Relaxed point defects in Mo3Re2C (P4132)

Each is one defect in a periodic cell, named by the atoms that it adds and removes. Nearby atoms may have rearranged, and its site needn't be the most stable one. Unless it was free, the lattice is the bulk crystal's, which may come from another functional.

Cu in place of one Mo atom (C8CuMo23Re16), relaxed in r2SCAN:
48
Lattice="-6.9011 -6.9011 0 0 6.9011 6.9011 -6.9011 0 -6.9011" pbc="T T T"
Re -13.296 -6.405 -6.409
Mo -9.981 -2.433 -4.851
Mo -8.268 -0.201 -4.459
C -11.001 -4.362 -4.388
Re -7.369 -2.937 -3.874
Cu -6.031 1.411 -3.766
Mo -9.404 -4.819 -3.14
Re -10.803 -0.455 -2.931
Re -3.93 -0.446 -2.947
Mo -11.793 -3.18 -2.725
C -7.968 0.785 -2.636
Re -9.082 -2.146 -2.159
Mo -6.655 -0.696 -2.066
Mo -7.171 2.451 -1.456
Mo -7.162 -4.354 -1.352
Re -4.673 1.293 -1.287
C -6.033 4.202 -0.974
C -6.032 -2.645 -0.919
Mo -2.05 0.281 -0.826
Mo -8.987 0.325 -0.709
Re -9.847 -3.891 -0.479
Re -9.888 3.019 -0.421
Mo -11.335 -1.46 -0.336
Mo -4.461 -1.415 -0.271
Mo -7.605 -1.995 0.309
Mo -7.631 4.841 0.264
Re -6.442 0.51 0.491
C -2.584 -0.945 0.732
C -9.482 -0.994 0.78
Mo -5.461 3.122 0.899
Mo -5.413 -3.79 1.029
Re -8.167 2.245 1.265
Re -1.235 2.231 1.28
Mo -3.761 0.848 1.444
Mo -10.699 0.72 1.521
Mo -3.116 4.344 2.002
Re -5.623 -1.23 2.233
Re -5.671 5.67 2.219
Mo -8.308 -0.287 2.568
C -4.299 2.593 2.56
Re -7.392 -3.01 3.018
Mo -6.043 1.475 3.194
Mo -2.654 2.042 3.808
C -7.773 0.827 4.323
Mo -4.903 3.824 4.271
Re -2.219 4.699 4.733
Mo -6.603 -0.824 4.846
Re -4.697 1.303 5.685

Cu in place of one Re atom (C8CuMo24Re15), relaxed in r2SCAN:
48
Lattice="-6.9011 -6.9011 0 0 6.9011 6.9011 -6.9011 0 -6.9011" pbc="T T T"
Cu -13.337 -6.435 -6.435
Mo -10.034 -2.567 -4.853
Mo -8.27 -0.24 -4.467
C -11.222 -4.321 -4.321
Re -7.359 -2.943 -3.892
Mo -6.078 1.464 -3.803
Mo -9.469 -4.853 -3.133
Re -10.793 -0.458 -2.943
Re -3.902 -0.451 -2.948
Mo -11.754 -3.133 -2.567
C -7.875 0.783 -2.619
Re -9.079 -2.178 -2.178
Mo -6.599 -0.745 -2.044
Mo -7.142 -4.467 -1.369
Mo -7.175 2.497 -1.421
Re -4.674 1.271 -1.253
C -6.118 -2.619 -0.974
C -6.094 4.301 -0.946
Mo -2.051 0.288 -0.774
Mo -8.946 0.302 -0.745
Re -9.844 -3.892 -0.458
Re -9.849 2.999 -0.451
Mo -4.404 -1.421 -0.274
Mo -11.368 -1.369 -0.24
Mo -7.646 -2.044 0.302
Mo -7.675 4.851 0.288
Re -6.421 0.48 0.48
Mo -5.437 -3.803 0.824
C -9.52 -0.974 0.783
C -2.6 -0.946 0.807
Mo -5.425 3.128 0.831
Re -8.154 2.227 1.271
Re -1.242 2.236 1.257
Mo -10.704 0.824 1.464
Mo -3.774 0.831 1.476
Mo -3.132 4.34 2.044
Re -5.63 -1.253 2.227
Re -5.644 5.659 2.236
Mo -8.322 -0.274 2.497
C -4.321 2.58 2.58
Re -7.352 -2.948 2.999
Mo -6.07 1.476 3.128
Mo -2.562 2.044 3.77
C -7.847 0.807 4.301
Mo -4.857 3.77 4.34
Re -2.208 4.693 4.693
Mo -6.613 -0.774 4.851
Re -4.665 1.257 5.659

Cu in place of one C atom (C7CuMo24Re16), relaxed in r2SCAN:
48
Lattice="-6.9011 -6.9011 0 0 6.9011 6.9011 -6.9011 0 -6.9011" pbc="T T T"
Re -13.421 -6.47 -6.456
Mo -10.082 -2.238 -4.842
Cu -10.791 -4.522 -4.477
Mo -8.305 -0.245 -4.232
Re -7.409 -2.941 -3.916
Mo -6.188 1.448 -3.779
Mo -9.062 -4.791 -2.979
Re -10.852 -0.438 -2.951
Re -3.941 -0.359 -3.044
Mo -11.781 -3.155 -2.594
C -7.766 0.936 -2.529
Re -9.072 -2.13 -2.159
Mo -6.587 -0.839 -2.019
Re -4.732 1.338 -1.353
Mo -7.278 2.689 -1.41
Mo -7.131 -4.276 -1.312
Mo -2.085 0.222 -0.977
C -5.991 -2.545 -0.911
Mo -8.888 0.333 -0.874
C -6.016 4.252 -0.786
Re -9.865 -3.949 -0.514
Mo -11.208 -1.544 -0.415
Mo -4.338 -1.36 -0.334
Re -9.988 2.985 -0.322
Mo -7.703 -1.989 0.321
Mo -7.802 4.889 0.331
Re -6.421 0.54 0.462
Mo -5.539 -3.717 0.807
C -9.365 -0.949 0.809
C -2.515 -0.723 0.825
Mo -5.545 3.14 0.936
Re -1.26 2.198 1.244
Mo -10.766 0.415 1.254
Re -8.252 2.195 1.304
Mo -3.749 0.885 1.411
Mo -3.149 4.312 1.992
Re -5.662 -1.263 2.176
Re -5.704 5.656 2.195
Mo -8.321 -0.324 2.642
C -4.309 2.584 2.589
Re -7.365 -3.004 2.977
Mo -6.045 1.401 3.197
Mo -2.657 2.044 3.799
Mo -4.888 3.806 4.259
C -7.579 0.766 4.444
Re -2.288 4.675 4.728
Mo -6.625 -1.023 4.869
Re -4.716 1.228 5.704
